Relaxed structures from a DFT study of an adatom of Ga on free-standing monolayer GaTe

They can include metastable forms and reference structures, such as a clean host or a free molecule. Learned potentials proposed many of the starting structures, and made any amorphous part.

A slab (Ga73Te72, net moment 1 μB), relaxed in HSE06:
145
Lattice="24.5458 0 0 -12.2729 21.2573 0 0 0 21" pbc="T T F"
Te 0.004 2.365 6.977
Te 4.102 2.359 6.977
Te 8.182 2.362 6.986
Te 12.273 2.362 6.985
Te 16.352 2.358 6.976
Te 20.45 2.365 6.974
Te -2.045 5.921 6.981
Te 2.049 5.916 6.977
Te 6.137 5.905 6.991
Te 10.228 5.906 6.986
Te 14.318 5.905 6.991
Te 18.406 5.917 6.975
Te -4.093 9.449 6.984
Te 0.003 9.449 6.984
Te 4.091 9.448 6.986
Te 8.183 9.447 6.987
Te 12.272 9.447 6.987
Te 16.364 9.448 6.985
Te -6.136 12.991 6.99
Te -2.045 12.992 6.988
Te 2.045 12.991 6.991
Te 6.137 12.991 6.986
Te 10.228 12.99 6.992
Te 14.318 12.991 6.986
Te -8.182 16.53 6.984
Te -4.089 16.532 6.988
Te -0.001 16.532 6.988
Te 4.091 16.53 6.985
Te 8.174 16.525 6.978
Te 12.281 16.525 6.978
Te -10.213 20.068 6.979
Te -6.133 20.078 6.984
Te -2.045 20.076 6.99
Te 2.043 20.078 6.984
Te 6.122 20.068 6.98
Te 10.227 20.073 6.979
Ga 4.099 0.003 8.236
Ga 8.182 0.002 8.24
Ga 12.273 0.002 8.24
Ga 16.356 0.004 8.236
Ga 20.446 -0.002 8.206
Ga 2.055 3.549 8.233
Ga 6.139 3.542 8.239
Ga 10.228 3.543 8.241
Ga 14.316 3.542 8.238
Ga 18.399 3.549 8.233
Ga -2.047 3.551 8.207
Ga 0.007 7.09 8.236
Ga 4.091 7.088 8.239
Ga 8.185 7.087 8.241
Ga 12.271 7.087 8.241
Ga 16.364 7.088 8.238
Ga 20.447 7.091 8.236
Ga -6.138 10.628 8.24
Ga -2.045 10.628 8.239
Ga 2.047 10.628 8.24
Ga 6.137 10.628 8.241
Ga 10.228 10.626 8.241
Ga 14.318 10.628 8.24
Ga -8.183 14.17 8.24
Ga -4.09 14.172 8.241
Ga -0.001 14.172 8.242
Ga 4.092 14.171 8.24
Ga 8.18 14.17 8.24
Ga 12.275 14.17 8.239
Ga -6.137 17.715 8.239
Ga -2.045 17.714 8.241
Ga 2.046 17.715 8.239
Ga 6.136 17.706 8.236
Ga 10.227 17.704 8.234
Ga 14.319 17.706 8.236
Ga -12.264 21.254 8.205
Ga 4.106 0.004 10.69
Ga 8.183 0.002 10.693
Ga 12.272 0.002 10.693
Ga 16.349 0.005 10.69
Ga 6.143 3.544 10.692
Ga 10.228 3.542 10.695
Ga 14.314 3.544 10.691
Ga -2.047 3.572 10.66
Ga 2.083 3.564 10.703
Ga 18.377 3.561 10.703
Ga 0.011 7.095 10.69
Ga 4.095 7.09 10.692
Ga 8.186 7.087 10.694
Ga 12.27 7.087 10.693
Ga 16.361 7.089 10.691
Ga 20.443 7.095 10.69
Ga -6.138 10.628 10.693
Ga -2.045 10.628 10.695
Ga 2.048 10.628 10.693
Ga 6.136 10.629 10.695
Ga 10.228 10.625 10.694
Ga 14.32 10.628 10.695
Ga -8.183 14.169 10.693
Ga -4.09 14.172 10.694
Ga -0.001 14.172 10.694
Ga 4.092 14.17 10.693
Ga 8.181 14.165 10.693
Ga 12.275 14.165 10.692
Ga -6.136 17.714 10.695
Ga -2.045 17.714 10.694
Ga 2.045 17.715 10.695
Ga 6.134 17.7 10.69
Ga 10.228 17.668 10.703
Ga 14.322 17.7 10.69
Ga -12.243 21.242 10.657
Ga 8.153 21.245 10.659
Te -0.032 2.343 11.926
Te 20.49 2.341 11.934
Te 8.181 2.362 11.948
Te 12.275 2.363 11.947
Te -2.046 5.913 11.934
Te 6.139 5.906 11.944
Te 10.228 5.906 11.948
Te 14.317 5.906 11.943
Te -4.094 9.448 11.949
Te 0.004 9.448 11.949
Te 4.091 9.446 11.948
Te 8.184 9.447 11.948
Te 12.272 9.447 11.948
Te 16.365 9.445 11.947
Te -6.137 12.99 11.944
Te -2.045 12.992 11.948
Te 2.046 12.99 11.945
Te 6.138 12.991 11.948
Te 10.228 12.988 11.944
Te 14.318 12.991 11.948
Te -8.182 16.53 11.949
Te -4.089 16.532 11.948
Te -0.001 16.533 11.948
Te 4.092 16.53 11.949
Te -10.219 20.072 11.935
Te -6.133 20.079 11.949
Te -2.045 20.077 11.944
Te 2.043 20.079 11.949
Te 6.129 20.072 11.935
Te 10.228 20.112 11.92
Te 4.111 2.357 11.959
Te 16.345 2.358 11.958
Te 2.052 5.923 11.959
Te 18.403 5.923 11.959
Te 8.168 16.519 11.96
Te 12.287 16.518 11.959
Ga 22.514 1.164 14.026

A slab (Ga73Te72, charge -1, net moment 2 μB), relaxed in r2SCAN+rVV10:
145
Lattice="24.3866 0 0 -12.1933 21.1194 0 0 0 21" pbc="T T F"
Te 4.084 2.352 7.022
Te 20.308 2.356 7.018
Te 12.198 16.407 7.032
Te 8.131 2.341 7.087
Te 12.195 2.346 7.074
Te 16.253 2.343 7.085
Te -0.001 2.36 7.081
Te -2.041 5.873 7.077
Te 2.041 5.874 7.076
Te 6.095 5.871 7.091
Te 10.166 5.869 7.085
Te 14.221 5.869 7.086
Te 18.291 5.872 7.086
Te -4.067 9.383 7.086
Te 0.001 9.379 7.084
Te 4.065 9.383 7.088
Te 8.131 9.384 7.072
Te 12.193 9.38 7.086
Te 16.259 9.384 7.071
Te -6.099 12.907 7.092
Te -2.03 12.909 7.095
Te 2.031 12.907 7.098
Te 6.1 12.909 7.089
Te 10.156 12.903 7.091
Te 14.232 12.905 7.086
Te -8.128 16.415 7.076
Te -4.067 16.428 7.081
Te 0 16.423 7.095
Te 4.072 16.428 7.081
Te 8.127 16.416 7.079
Te -10.15 19.939 7.091
Te -2.035 19.948 7.091
Te 2.034 19.949 7.088
Te 6.086 19.95 7.078
Te 10.149 19.941 7.084
Te -6.087 19.951 7.077
Ga -0.002 0.003 8.271
Ga 4.079 0.029 8.333
Ga 8.128 0 8.346
Ga 12.194 0.006 8.348
Ga 16.256 0.001 8.344
Ga 20.31 0.032 8.33
Ga 2.066 3.516 8.326
Ga 6.089 3.514 8.336
Ga 10.167 3.519 8.344
Ga 14.221 3.519 8.344
Ga 18.3 3.515 8.333
Ga 22.322 3.517 8.325
Ga -4.066 7.041 8.345
Ga 0 7.029 8.346
Ga 4.064 7.041 8.346
Ga 8.133 7.045 8.345
Ga 12.193 7.039 8.346
Ga 16.256 7.045 8.345
Ga -2.03 10.553 8.349
Ga 2.03 10.552 8.35
Ga 6.104 10.556 8.348
Ga 10.158 10.551 8.345
Ga 14.231 10.553 8.344
Ga 18.284 10.554 8.347
Ga -8.129 14.08 8.347
Ga -4.066 14.086 8.35
Ga 8.129 14.08 8.347
Ga 12.195 14.084 8.338
Ga -6.102 17.603 8.344
Ga -2.037 17.598 8.35
Ga 2.04 17.599 8.349
Ga 6.104 17.604 8.346
Ga 10.179 17.576 8.331
Ga 14.212 17.574 8.331
Ga 0 14.079 8.353
Ga 4.069 14.086 8.35
Ga 12.189 21.116 10.686
Ga 4.101 0.047 10.775
Ga 8.13 0 10.772
Ga 12.195 0.004 10.779
Ga 16.258 0.002 10.77
Ga 20.295 0.044 10.773
Ga 2.089 3.526 10.771
Ga 6.092 3.513 10.771
Ga 10.168 3.519 10.776
Ga 14.22 3.519 10.774
Ga 18.297 3.515 10.769
Ga 22.296 3.527 10.767
Ga -4.066 7.042 10.771
Ga 0.001 7.035 10.779
Ga 4.065 7.04 10.772
Ga 8.133 7.045 10.776
Ga 12.194 7.038 10.772
Ga 16.256 7.046 10.775
Ga 10.157 10.55 10.775
Ga -2.03 10.554 10.781
Ga 2.03 10.552 10.781
Ga 6.102 10.558 10.781
Ga 14.232 10.551 10.776
Ga 18.286 10.555 10.779
Ga -8.127 14.078 10.773
Ga -4.065 14.086 10.78
Ga 0 14.079 10.779
Ga 4.069 14.086 10.781
Ga 8.13 14.08 10.773
Ga 12.197 14.08 10.772
Ga 10.183 17.547 10.775
Ga 14.207 17.537 10.772
Ga -6.098 17.602 10.778
Ga -2.037 17.598 10.78
Ga 2.039 17.599 10.781
Ga 6.1 17.602 10.779
Te -0.003 2.32 12.007
Te 8.13 2.343 12.027
Te 12.195 2.348 12.047
Te 16.257 2.345 12.025
Te -2.043 5.868 12.038
Te 2.042 5.871 12.043
Te 6.096 5.866 12.024
Te 10.167 5.87 12.035
Te 14.221 5.869 12.032
Te 18.291 5.868 12.025
Te -4.068 9.379 12.038
Te 0 9.38 12.047
Te 4.065 9.377 12.038
Te 12.193 9.379 12.034
Te -6.102 12.908 12.033
Te -2.03 12.908 12.037
Te 2.032 12.906 12.034
Te 6.105 12.912 12.037
Te 10.16 12.903 12.024
Te 14.231 12.904 12.028
Te -8.129 16.416 12.044
Te -4.067 16.428 12.049
Te 0 16.423 12.036
Te 4.071 16.429 12.05
Te 8.128 16.417 12.045
Te -10.179 19.949 12.001
Te -2.037 19.95 12.034
Te -6.088 19.953 12.043
Te 2.04 19.952 12.035
Te 6.09 19.953 12.038
Te 10.183 19.952 12.019
Te 4.083 2.357 12.089
Te 20.307 2.357 12.085
Te 8.133 9.383 12.051
Te 16.258 9.383 12.051
Te 12.195 16.399 12.085
Ga -12.164 21.113 13.982

A slab (Ga73Te72, charge -1), relaxed in r2SCAN+rVV10:
145
Lattice="24.3866 0 0 -12.1933 21.1194 0 0 0 21" pbc="T T F"
Te 4.074 2.381 6.993
Te 12.193 2.357 7.034
Te 20.312 2.382 6.991
Te -2.041 5.859 7.049
Te 6.093 5.873 7.049
Te 10.168 5.871 7.045
Te 14.218 5.871 7.045
Te 18.294 5.873 7.048
Te 8.131 9.398 7.049
Te 16.256 9.399 7.048
Te -4.065 16.431 7.044
Te 4.066 16.431 7.044
Te 12.193 16.434 7.035
Te -6.067 19.941 7.012
Te -2.035 19.946 7.038
Te 2.035 19.946 7.038
Te 6.067 19.941 7.01
Te 0 2.36 7.074
Te 8.132 2.35 7.059
Te 16.255 2.35 7.058
Te 2.042 5.859 7.05
Te -4.063 9.385 7.072
Te 0 9.38 7.06
Te 4.063 9.385 7.072
Te 12.194 9.393 7.067
Te -6.103 12.905 7.05
Te -2.026 12.901 7.057
Te 2.027 12.901 7.057
Te 6.104 12.905 7.05
Te 10.153 12.908 7.054
Te 14.234 12.908 7.054
Te -8.126 16.425 7.08
Te 0 16.423 7.063
Te 8.127 16.425 7.081
Te -10.153 19.938 7.057
Te 10.152 19.938 7.056
Ga 4.098 0.033 8.283
Ga 12.193 0.005 8.304
Ga 20.288 0.033 8.282
Ga 2.06 3.516 8.318
Ga 6.088 3.524 8.299
Ga 10.171 3.526 8.307
Ga 14.216 3.526 8.306
Ga 18.299 3.524 8.298
Ga 22.326 3.516 8.318
Ga 0 7.022 8.324
Ga 4.063 7.032 8.317
Ga 8.132 7.046 8.312
Ga 12.194 7.039 8.312
Ga 16.255 7.046 8.311
Ga 20.324 7.031 8.317
Ga -2.024 10.558 8.321
Ga 2.025 10.558 8.321
Ga 6.102 10.563 8.318
Ga 10.157 10.567 8.317
Ga 14.23 10.567 8.317
Ga 18.285 10.563 8.318
Ga -4.066 14.082 8.314
Ga 0 14.075 8.318
Ga 4.067 14.082 8.314
Ga 8.127 14.07 8.323
Ga 12.193 14.088 8.326
Ga 16.26 14.07 8.323
Ga -6.085 17.618 8.308
Ga -2.038 17.605 8.308
Ga 2.038 17.605 8.308
Ga 6.085 17.619 8.307
Ga 10.174 17.595 8.317
Ga 14.213 17.594 8.317
Ga -4.061 21.115 8.3
Ga 4.062 21.115 8.299
Ga 12.193 21.115 8.26
Ga -0.001 0.01 10.681
Ga 4.106 0.044 10.736
Ga 12.194 0.003 10.74
Ga 20.283 0.042 10.735
Ga 6.093 3.514 10.73
Ga 10.174 3.525 10.735
Ga 14.214 3.525 10.734
Ga 18.294 3.513 10.729
Ga 4.063 7.028 10.744
Ga 8.131 7.045 10.746
Ga 12.194 7.038 10.739
Ga 16.256 7.045 10.746
Ga 20.325 7.028 10.744
Ga -6.1 10.562 10.747
Ga -2.025 10.559 10.749
Ga 2.026 10.559 10.749
Ga 6.101 10.562 10.747
Ga 10.16 10.567 10.744
Ga 14.228 10.567 10.744
Ga -4.064 14.083 10.75
Ga 0 14.076 10.744
Ga 4.065 14.084 10.75
Ga 8.124 14.065 10.75
Ga 16.264 14.064 10.75
Ga 14.203 17.539 10.75
Ga -6.082 17.616 10.736
Ga -2.036 17.607 10.737
Ga 2.037 17.607 10.737
Ga 6.083 17.617 10.736
Ga -4.06 21.115 10.727
Ga 4.061 21.115 10.726
Ga 2.057 3.52 10.756
Ga 22.33 3.52 10.756
Ga 0 7.031 10.763
Ga 12.194 14.109 10.772
Ga 10.185 17.54 10.75
Te 0 2.308 12.014
Te 8.136 2.346 11.976
Te 16.251 2.346 11.975
Te 4.081 2.378 12.042
Te 12.194 2.356 12.008
Te 20.306 2.377 12.041
Te -2.046 5.858 12.024
Te 2.046 5.858 12.024
Te 6.095 5.855 11.996
Te 10.171 5.866 12.004
Te 14.217 5.866 12.004
Te 18.292 5.855 11.995
Te -4.064 9.38 11.993
Te 0 9.393 12.02
Te 4.064 9.38 11.993
Te 8.134 9.397 12.011
Te 12.194 9.386 11.993
Te 16.253 9.397 12.011
Te -6.098 12.902 12.017
Te -2.026 12.904 12.01
Te 2.026 12.905 12.01
Te 6.099 12.902 12.017
Te 10.153 12.903 12.016
Te 14.235 12.903 12.016
Te -8.115 16.424 11.989
Te -4.063 16.44 12.007
Te 0 16.43 11.987
Te 4.064 16.44 12.007
Te 8.116 16.425 11.988
Te -10.178 19.924 11.973
Te -6.07 19.949 12.013
Te 6.071 19.95 12.013
Te 10.18 19.923 11.977
Te -2.04 19.951 12
Te 2.041 19.951 11.999
Te 12.194 16.448 12.094
Ga 12.198 20.582 14.009

A slab (Ga73Te72, charge -1), relaxed in HSE06:
145
Lattice="24.5458 0 0 -12.2729 21.2573 0 0 0 21" pbc="T T F"
Te 0 2.37 7.05
Te 4.1 2.398 6.963
Te 8.185 2.361 7.028
Te 12.273 2.369 7.006
Te 16.361 2.362 7.028
Te 20.445 2.399 6.961
Te -2.055 5.893 7.02
Te 2.055 5.893 7.021
Te 6.133 5.907 7.02
Te 10.235 5.906 7.016
Te 14.311 5.906 7.016
Te 18.413 5.908 7.019
Te -4.09 9.444 7.042
Te 0 9.439 7.032
Te 4.09 9.443 7.042
Te 8.185 9.458 7.021
Te 12.273 9.452 7.037
Te 16.361 9.458 7.021
Te -6.143 12.987 7.024
Te -2.04 12.982 7.028
Te 2.04 12.982 7.028
Te 6.144 12.987 7.024
Te 10.22 12.99 7.027
Te 14.326 12.99 7.027
Te -4.093 16.536 7.018
Te 0 16.528 7.034
Te 4.093 16.536 7.018
Te 12.273 16.542 7.017
Te -10.222 20.066 7.023
Te -6.106 20.067 6.983
Te -2.048 20.073 7.01
Te 2.048 20.073 7.01
Te 6.106 20.067 6.982
Te 10.222 20.066 7.023
Te -8.18 16.531 7.054
Te 8.182 16.531 7.055
Ga 12.273 21.246 8.226
Ga 4.123 0.03 8.252
Ga 12.273 0.001 8.268
Ga 20.422 0.031 8.252
Ga 2.074 3.536 8.284
Ga 6.128 3.542 8.263
Ga 10.236 3.546 8.27
Ga 14.31 3.546 8.27
Ga 18.418 3.543 8.262
Ga 22.471 3.536 8.283
Ga 0 7.064 8.288
Ga 4.089 7.074 8.281
Ga 8.184 7.088 8.275
Ga 12.273 7.083 8.276
Ga 16.362 7.088 8.275
Ga 20.457 7.074 8.28
Ga -2.038 10.623 8.285
Ga 2.039 10.623 8.285
Ga 6.142 10.629 8.283
Ga 10.224 10.633 8.282
Ga 14.323 10.633 8.282
Ga 18.405 10.629 8.282
Ga -4.092 14.172 8.28
Ga 0 14.164 8.282
Ga 4.093 14.172 8.28
Ga 8.181 14.16 8.289
Ga 12.273 14.177 8.293
Ga 16.366 14.16 8.289
Ga -6.125 17.732 8.274
Ga -2.05 17.718 8.273
Ga 2.051 17.718 8.273
Ga 6.125 17.733 8.274
Ga 10.238 17.715 8.284
Ga 14.308 17.714 8.283
Ga -4.089 21.249 8.264
Ga 4.089 21.249 8.263
Ga 0 -0.001 10.674
Ga 4.126 0.033 10.741
Ga 12.273 -0.002 10.731
Ga 20.422 0.033 10.741
Ga 2.077 3.539 10.75
Ga 6.135 3.532 10.719
Ga 10.239 3.544 10.724
Ga 14.307 3.544 10.724
Ga 18.412 3.533 10.718
Ga 22.469 3.539 10.749
Ga 4.09 7.071 10.734
Ga 8.183 7.087 10.736
Ga 12.273 7.081 10.728
Ga 16.363 7.087 10.736
Ga 20.456 7.071 10.734
Ga -2.039 10.624 10.739
Ga 2.039 10.624 10.739
Ga 6.14 10.628 10.738
Ga 10.225 10.632 10.735
Ga 14.321 10.631 10.735
Ga 18.406 10.628 10.737
Ga -4.09 14.173 10.742
Ga 0 14.165 10.735
Ga 4.091 14.173 10.742
Ga 8.177 14.154 10.742
Ga 16.37 14.154 10.742
Ga -6.121 17.731 10.729
Ga -2.049 17.72 10.728
Ga 2.05 17.72 10.728
Ga 6.121 17.732 10.73
Ga 10.249 17.653 10.744
Ga 14.298 17.652 10.744
Ga -4.086 21.25 10.718
Ga 4.088 21.25 10.717
Ga 0 7.07 10.754
Ga 12.274 14.189 10.765
Te 0 2.319 11.993
Te 4.113 2.396 12.031
Te 8.19 2.358 11.96
Te 12.273 2.369 11.989
Te 16.356 2.359 11.959
Te 20.433 2.397 12.03
Te -2.062 5.893 12.009
Te 2.062 5.893 12.009
Te 6.135 5.889 11.979
Te 10.237 5.901 11.985
Te 14.309 5.901 11.985
Te 18.412 5.889 11.978
Te -4.091 9.439 11.977
Te 4.091 9.439 11.977
Te 12.273 9.444 11.977
Te 0 9.45 12.002
Te 8.186 9.455 11.994
Te 16.36 9.455 11.994
Te -6.138 12.983 12.001
Te -2.038 12.984 11.993
Te 2.039 12.985 11.993
Te 6.138 12.983 12.001
Te 10.217 12.981 12.002
Te 14.33 12.98 12.002
Te -8.166 16.529 11.975
Te -4.089 16.544 11.992
Te 0 16.535 11.971
Te 4.09 16.544 11.991
Te 8.168 16.529 11.975
Te -10.259 20.045 11.976
Te 10.261 20.044 11.979
Te -6.101 20.075 12.004
Te -2.054 20.078 11.984
Te 2.055 20.078 11.983
Te 6.101 20.075 12.004
Te 12.273 16.547 12.07
Ga 12.278 20.755 14.039

A slab (Ga73Te72, charge -2, net moment 3 μB), relaxed in r2SCAN+rVV10:
145
Lattice="24.3866 0 0 -12.1933 21.1194 0 0 0 21" pbc="T T F"
Te 0.002 2.374 7.037
Te 4.086 2.351 7.018
Te 20.305 2.351 7.021
Te 12.195 16.401 7.031
Te -10.131 19.924 7.04
Te -6.091 19.938 7.05
Te 10.134 19.924 7.04
Te 8.135 2.343 7.06
Te 12.195 2.341 7.066
Te 16.254 2.343 7.061
Te -2.032 5.86 7.057
Te 2.035 5.861 7.056
Te 6.104 5.863 7.064
Te 10.161 5.859 7.064
Te 14.229 5.859 7.065
Te 18.286 5.863 7.064
Te -4.065 9.383 7.068
Te 0.002 9.37 7.082
Te 4.068 9.384 7.068
Te 8.132 9.379 7.071
Te 12.195 9.382 7.067
Te 16.258 9.379 7.071
Te -6.092 12.895 7.068
Te -2.034 12.896 7.074
Te 2.036 12.895 7.074
Te 6.095 12.896 7.067
Te 10.163 12.895 7.066
Te 14.227 12.895 7.066
Te -8.127 16.418 7.057
Te -4.069 16.421 7.079
Te 0.001 16.421 7.073
Te 4.072 16.421 7.079
Te 8.131 16.418 7.058
Te -2.025 19.937 7.065
Te 2.029 19.937 7.065
Te 6.095 19.938 7.051
Ga -12.192 21.117 8.227
Ga 4.076 0.014 8.308
Ga 20.314 0.013 8.31
Ga 2.054 3.507 8.314
Ga 6.098 3.512 8.318
Ga 10.163 3.514 8.328
Ga 14.227 3.513 8.328
Ga 18.292 3.512 8.319
Ga 22.337 3.507 8.315
Ga -4.061 7.031 8.327
Ga 0.002 7.014 8.335
Ga 4.064 7.031 8.326
Ga 8.132 7.032 8.33
Ga 12.195 7.032 8.328
Ga 16.258 7.032 8.331
Ga -2.032 10.548 8.337
Ga 2.035 10.548 8.337
Ga 6.099 10.552 8.335
Ga 10.164 10.553 8.331
Ga 14.226 10.552 8.332
Ga 18.291 10.552 8.335
Ga -8.127 14.075 8.327
Ga -4.065 14.071 8.335
Ga 0.001 14.071 8.335
Ga 4.069 14.071 8.335
Ga 8.13 14.075 8.326
Ga 12.195 14.073 8.323
Ga -6.108 17.601 8.33
Ga -2.032 17.595 8.333
Ga 2.035 17.595 8.333
Ga 6.111 17.601 8.33
Ga 10.174 17.583 8.316
Ga 14.216 17.582 8.316
Ga -4.065 21.111 8.322
Ga 0.002 21.114 8.331
Ga 4.068 21.111 8.322
Ga 12.194 21.113 10.667
Ga 4.094 0.025 10.756
Ga 20.298 0.024 10.757
Ga 2.067 3.512 10.762
Ga 6.099 3.51 10.754
Ga 10.164 3.514 10.76
Ga 14.225 3.514 10.76
Ga 18.291 3.511 10.755
Ga 22.323 3.512 10.763
Ga 0.002 7.021 10.77
Ga 4.066 7.027 10.762
Ga 8.133 7.032 10.762
Ga 12.195 7.032 10.762
Ga 16.257 7.032 10.763
Ga 20.324 7.027 10.763
Ga -2.032 10.548 10.77
Ga 2.035 10.548 10.769
Ga 10.163 10.55 10.763
Ga 14.227 10.55 10.764
Ga -6.093 10.552 10.768
Ga 6.096 10.553 10.768
Ga -4.065 14.071 10.768
Ga 0.001 14.071 10.77
Ga 4.068 14.072 10.768
Ga 8.132 14.074 10.762
Ga 12.195 14.069 10.759
Ga 16.258 14.074 10.763
Ga -6.102 17.599 10.765
Ga -2.032 17.595 10.765
Ga 2.035 17.595 10.765
Ga 6.105 17.599 10.765
Ga 10.179 17.554 10.763
Ga 14.211 17.553 10.762
Ga -4.066 21.114 10.758
Ga 0.002 21.112 10.764
Ga 4.069 21.114 10.758
Te 0.002 2.311 12.039
Te 8.132 2.345 12.02
Te 12.195 2.342 12.024
Te 16.257 2.345 12.02
Te -2.033 5.856 12.038
Te 2.037 5.857 12.038
Te 6.105 5.855 12.02
Te 10.163 5.858 12.027
Te 14.227 5.858 12.027
Te 18.285 5.855 12.022
Te -4.064 9.373 12.031
Te 0.002 9.373 12.028
Te 4.067 9.373 12.03
Te 8.133 9.377 12.026
Te 12.195 9.379 12.028
Te 16.257 9.377 12.026
Te -6.098 12.9 12.03
Te -2.034 12.897 12.032
Te 2.037 12.896 12.032
Te 6.101 12.901 12.03
Te 10.166 12.893 12.024
Te 14.224 12.894 12.024
Te -8.127 16.417 12.038
Te -4.066 16.422 12.024
Te 0.001 16.424 12.029
Te 4.069 16.421 12.024
Te 8.13 16.418 12.037
Te -10.176 19.946 12.02
Te -6.092 19.942 12.036
Te -2.034 19.942 12.025
Te 2.037 19.942 12.026
Te 6.095 19.942 12.036
Te 10.18 19.946 12.023
Te 4.084 2.349 12.051
Te 20.305 2.349 12.051
Te 12.194 16.396 12.057
Ga 12.199 21.086 13.982

A slab (Ga73Te72, charge -2, net moment 1 μB), relaxed in r2SCAN+rVV10:
145
Lattice="24.3866 0 0 -12.1933 21.1194 0 0 0 21" pbc="T T F"
Te 0 2.378 7.033
Te 4.076 2.382 6.986
Te 8.132 2.359 7.033
Te 12.195 2.358 7.029
Te 16.256 2.359 7.034
Te 20.315 2.383 6.989
Te -2.033 5.855 7.026
Te 2.034 5.856 7.022
Te 6.099 5.87 7.023
Te 10.162 5.868 7.018
Te 14.226 5.867 7.02
Te 18.289 5.871 7.022
Te -4.062 9.393 7.041
Te 0.001 9.381 7.048
Te 4.063 9.393 7.041
Te 8.131 9.398 7.033
Te 12.193 9.4 7.034
Te 16.258 9.398 7.034
Te -6.095 12.903 7.018
Te -2.032 12.901 7.025
Te 2.033 12.9 7.027
Te 6.096 12.903 7.016
Te 10.159 12.906 7.019
Te 14.229 12.907 7.017
Te -8.127 16.438 7.047
Te -4.065 16.435 7.032
Te 0 16.434 7.035
Te 4.067 16.435 7.033
Te 8.127 16.437 7.046
Te 12.196 16.437 7.022
Te -10.141 19.936 7.02
Te -6.076 19.943 6.986
Te -2.027 19.946 7.015
Te 2.029 19.946 7.014
Te 6.077 19.941 6.989
Te 10.141 19.936 7.016
Ga -0.001 0.001 8.229
Ga 4.094 0.028 8.267
Ga 12.195 0.001 8.288
Ga 20.296 0.027 8.267
Ga 2.052 3.518 8.3
Ga 6.092 3.527 8.282
Ga 10.165 3.53 8.29
Ga 14.223 3.529 8.291
Ga 18.296 3.528 8.283
Ga 22.338 3.518 8.302
Ga -4.06 7.033 8.292
Ga 0.002 7.018 8.305
Ga 4.06 7.033 8.292
Ga 8.131 7.042 8.29
Ga 12.194 7.041 8.286
Ga 16.258 7.042 8.29
Ga -6.096 10.568 8.293
Ga -2.029 10.563 8.298
Ga 2.03 10.562 8.298
Ga 6.098 10.568 8.293
Ga 10.161 10.572 8.289
Ga 14.227 10.573 8.289
Ga -8.126 14.075 8.29
Ga -4.065 14.08 8.29
Ga 0 14.078 8.29
Ga 4.068 14.079 8.29
Ga 8.126 14.075 8.29
Ga 12.195 14.084 8.295
Ga -6.091 17.625 8.286
Ga -2.032 17.61 8.288
Ga 2.034 17.611 8.288
Ga 6.093 17.623 8.287
Ga 10.169 17.605 8.292
Ga 14.219 17.605 8.294
Ga -4.064 21.117 8.278
Ga 4.064 21.117 8.279
Ga 0 0.012 10.668
Ga 4.094 0.035 10.723
Ga 8.129 -0.001 10.715
Ga 12.195 -0.001 10.725
Ga 16.258 -0.001 10.716
Ga 20.295 0.035 10.724
Ga 2.039 3.519 10.742
Ga 6.096 3.517 10.713
Ga 10.168 3.529 10.72
Ga 14.221 3.529 10.72
Ga 18.291 3.517 10.715
Ga 22.348 3.518 10.743
Ga 0.002 7.027 10.746
Ga 4.061 7.026 10.728
Ga 8.131 7.041 10.726
Ga 12.194 7.04 10.722
Ga 16.259 7.041 10.726
Ga 20.326 7.026 10.729
Ga -6.095 10.567 10.723
Ga -2.029 10.564 10.728
Ga 2.031 10.563 10.727
Ga 6.096 10.567 10.724
Ga 10.164 10.572 10.718
Ga 14.223 10.573 10.718
Ga -4.064 14.081 10.727
Ga 0 14.079 10.725
Ga 4.067 14.081 10.727
Ga 8.126 14.07 10.726
Ga 12.194 14.104 10.742
Ga 16.261 14.069 10.726
Ga -6.089 17.623 10.717
Ga -2.032 17.612 10.718
Ga 2.034 17.613 10.719
Ga 6.091 17.621 10.717
Ga 10.179 17.553 10.729
Ga 14.207 17.552 10.729
Te 0 2.314 12.023
Te 4.079 2.38 12.012
Te 8.135 2.355 11.969
Te 12.195 2.358 11.983
Te 16.252 2.355 11.97
Te 20.31 2.38 12.013
Te -2.038 5.857 12.014
Te 2.04 5.858 12.016
Te 6.102 5.854 11.984
Te 10.165 5.867 11.992
Te 14.223 5.866 11.991
Te 18.286 5.855 11.987
Te -4.064 9.388 11.978
Te 0.001 9.396 11.99
Te 4.064 9.387 11.978
Te 8.135 9.4 11.977
Te 12.193 9.396 11.976
Te 16.253 9.401 11.977
Te -6.094 12.902 11.997
Te -2.032 12.904 11.995
Te 2.033 12.904 11.993
Te 6.096 12.903 11.999
Te 10.16 12.901 11.995
Te 14.227 12.902 11.997
Te -8.117 16.432 11.975
Te -4.064 16.441 11.977
Te 0 16.438 11.974
Te 4.066 16.441 11.977
Te 8.116 16.431 11.976
Te -10.177 19.917 11.983
Te -6.079 19.948 12.004
Te -2.036 19.949 11.988
Te 2.037 19.95 11.991
Te 6.08 19.947 12.003
Te 10.178 19.918 11.986
Te 12.194 16.443 12.055
Ga 12.191 20.51 14.014
